Relaxed point defects in YAuSn (F-43m)

Each is one defect in a periodic cell, named by the atoms that it adds and removes. Nearby atoms may have rearranged, and its site needn't be the most stable one. Unless it was free, the lattice is the bulk crystal's, which may come from another functional.

One interstitial H atom (Au36HSn36Y36, charge +1), relaxed in r2SCAN:
109
Lattice="0 -6.6975 13.3949 13.3949 0 6.6975 -6.6975 13.3949 0" pbc="T T T"
Y 0.013 -0.002 0.014
Au 1.675 1.681 1.671
Au -1.667 5.026 1.675
Sn -0.01 0 3.349
Y 3.345 0.002 3.345
Sn 3.343 3.351 3.343
Y -3.344 6.701 3.349
Sn 0 6.697 3.345
Y 3.352 6.697 3.35
Sn -3.353 10.046 3.345
Y -0.001 10.048 3.346
Y 0.001 3.35 3.355
Au 1.673 -1.67 5.02
Au -1.669 1.682 5.034
Au 5.012 1.684 5.017
Au 1.676 5.026 5.023
Au -1.672 8.377 5.022
Au 5.036 8.363 5.019
Au 1.666 11.71 5.007
H 11.346 1.296 6.615
Y 0.001 0.002 6.702
Sn 3.333 -0.002 6.693
Y 6.659 0.01 6.689
Sn -0.002 3.349 6.699
Sn 6.691 3.345 6.693
Y -3.346 3.353 6.702
Y 3.346 3.352 6.699
Y 10.044 3.362 6.714
Sn -3.347 6.692 6.694
Y 0.002 6.699 6.696
Sn 3.347 6.684 6.694
Y 6.704 6.696 6.7
Y -3.351 10.049 6.693
Sn -0.004 10.042 6.704
Y 3.362 10.008 6.691
Sn 6.696 10.041 6.694
Sn 9.914 -0.129 6.817
Au 5.022 -1.676 8.371
Au 1.674 1.679 8.372
Au 8.359 1.668 8.384
Au -1.67 5.027 8.373
Au 5.029 5.021 8.369
Au -5.016 8.369 8.367
Au 1.678 8.368 8.372
Au 8.377 8.374 8.37
Au 5.021 11.709 8.384
Y 0.036 -3.316 10.017
Sn 3.354 -3.349 10.042
Y 6.702 -3.35 10.049
Sn -0.001 0.009 10.045
Y 3.357 0.012 10.04
Sn 6.688 -0.01 10.049
Sn -3.351 3.35 10.045
Sn 3.345 3.348 10.042
Sn 10.043 3.342 10.047
Y 0.004 3.355 10.048
Y 6.697 3.353 10.049
Y -3.34 6.701 10.047
Sn 0 6.693 10.043
Y 3.355 6.695 10.044
Sn 6.696 6.693 10.04
Sn 3.34 10.035 10.046
Y 6.702 10.042 10.046
Y 10.049 0 10.092
Au 1.694 -1.653 11.718
Au 8.37 -1.681 11.732
Au -1.672 1.685 11.723
Au 5.027 1.678 11.722
Au -5.023 5.031 11.725
Au 1.68 5.026 11.72
Au 8.378 5.026 11.717
Au -1.666 8.371 11.72
Au 5.028 8.372 11.718
Sn 6.695 -3.352 13.395
Y 10.053 -3.35 13.394
Sn 0.042 -3.304 13.391
Y 3.366 -3.345 13.393
Sn -3.35 0.003 13.392
Y 0.004 0.019 13.396
Sn 3.35 0.004 13.394
Y 6.7 0.003 13.397
Sn 10.04 -0.002 13.405
Sn 6.698 3.344 13.392
Y -3.346 3.355 13.398
Sn -0.002 3.353 13.393
Y 3.352 3.352 13.392
Sn -3.348 6.698 13.392
Y 0.005 6.698 13.393
Sn 3.347 6.694 13.384
Y 6.703 6.699 13.389
Sn 6.694 10.043 13.385
Au 8.375 -5.018 15.067
Au 5.026 -1.668 15.07
Au 11.719 -1.671 15.071
Au 1.681 1.682 15.072
Au 8.377 1.675 15.072
Au -1.671 5.029 15.069
Au 5.032 5.025 15.064
Sn 6.687 -6.694 16.737
Y 6.694 -3.346 16.743
Sn 10.028 -3.341 16.741
Sn 6.699 -0.007 16.741
Y 10.052 0.008 16.75
Sn 3.354 3.341 16.737
Y 6.704 3.345 16.743
Y 3.342 6.686 16.704
Sn 6.706 6.68 16.74
Au 11.773 -4.969 18.333
Au 8.38 -1.677 18.423

One interstitial H atom (Au36HSn36Y36, charge -1), relaxed in r2SCAN:
109
Lattice="0 -6.6975 13.3949 13.3949 0 6.6975 -6.6975 13.3949 0" pbc="T T T"
Y -0.008 0.006 0.021
Au 1.682 1.672 1.684
Au -1.675 5.029 1.677
Y 0.009 3.359 3.339
Sn 3.356 3.352 3.345
Sn -0.001 6.703 3.343
Y -0.001 10.051 3.345
Sn -0.007 -0.004 3.357
Y 3.336 0.002 3.374
Y -3.352 6.69 3.364
Sn -3.373 10.06 3.367
Au -1.675 1.68 4.951
Au 5.035 1.684 5.016
Au 1.691 5.041 5.01
Au -1.682 8.384 5.02
Au 5.031 8.376 5.031
Au 1.672 11.724 5.02
Au 1.619 -1.626 5.079
Sn 3.338 -0.003 6.693
Y 6.695 0.004 6.695
Sn 10.036 -0.005 6.693
Sn 0.029 3.377 6.664
Y 3.373 3.365 6.693
Sn 6.712 3.362 6.679
Y 10.047 3.365 6.691
Sn -3.353 6.69 6.696
Y 0.005 6.712 6.686
Sn 3.356 6.699 6.693
Y 6.721 6.703 6.691
Sn 10.043 6.699 6.697
Sn -0.007 10.044 6.689
Y 3.35 10.049 6.697
Sn 6.689 10.047 6.708
Y -3.366 10.055 6.697
Y -0.117 0.123 6.819
Y -3.242 3.249 6.8
Au 5.023 -1.68 8.364
H -1.625 1.66 8.352
Au 1.758 1.677 8.37
Au 8.37 1.681 8.361
Au 5.045 5.031 8.373
Au -1.671 5.093 8.369
Au -5.025 8.367 8.372
Au 1.681 8.369 8.366
Au 8.367 8.376 8.392
Au 5.018 11.715 8.379
Y -0.103 3.237 9.936
Sn 3.346 -3.361 10.047
Sn 6.691 -0.01 10.033
Y 10.039 -0.001 10.035
Sn 3.349 3.341 10.038
Sn 10.042 3.346 10.045
Sn -0.003 6.682 10.039
Y 3.341 6.678 10.046
Y -0.003 10.034 10.038
Sn 3.341 10.024 10.039
Y 0.005 -3.362 10.057
Sn 0.024 -0.036 10.075
Y 3.365 -0.008 10.052
Sn -3.382 3.37 10.073
Y 6.713 3.352 10.057
Y -3.353 6.704 10.053
Sn 6.706 6.681 10.058
Y 6.695 10.056 10.07
Au 1.687 -1.686 11.734
Au 8.366 -1.691 11.708
Au 5.03 1.675 11.72
Au -5.035 5.034 11.737
Au 1.631 4.971 11.671
Au -1.673 8.365 11.724
Au 5.022 8.351 11.718
Au -1.676 1.676 11.791
Au 8.417 4.978 11.765
Sn -0.002 -3.357 13.399
Y 3.359 -3.357 13.405
Sn 6.692 -3.368 13.387
Y 10.043 -3.367 13.387
Y 0.011 -0.001 13.408
Sn 3.351 -0.008 13.395
Y 6.694 -0.006 13.388
Sn 10.013 -0.034 13.365
Sn -0.007 3.344 13.39
Sn 6.697 3.342 13.394
Y -3.355 3.357 13.417
Y 3.343 3.352 13.379
Sn -3.359 6.695 13.401
Y 0.004 6.676 13.38
Sn 3.328 6.671 13.374
Y 6.71 6.684 13.392
Sn 6.685 10.04 13.397
Au 8.367 -5.036 15.06
Au 5.035 -1.678 15.069
Au 11.718 -1.748 15.073
Au 1.684 1.682 15.07
Au 8.31 1.676 15.071
Au -1.681 5.034 15.08
Au 5.014 5.025 15.062
Y 10.153 0.104 16.643
Sn 6.688 -6.697 16.736
Sn 10.042 -3.353 16.739
Y 6.721 -3.337 16.743
Y 3.37 0.01 16.737
Sn 6.705 -0.002 16.743
Sn 3.342 3.348 16.739
Y 6.685 3.359 16.748
Y 3.347 6.701 16.742
Sn 6.684 6.693 16.746
Au 11.715 -5.026 18.427
Au 8.423 -1.627 18.374
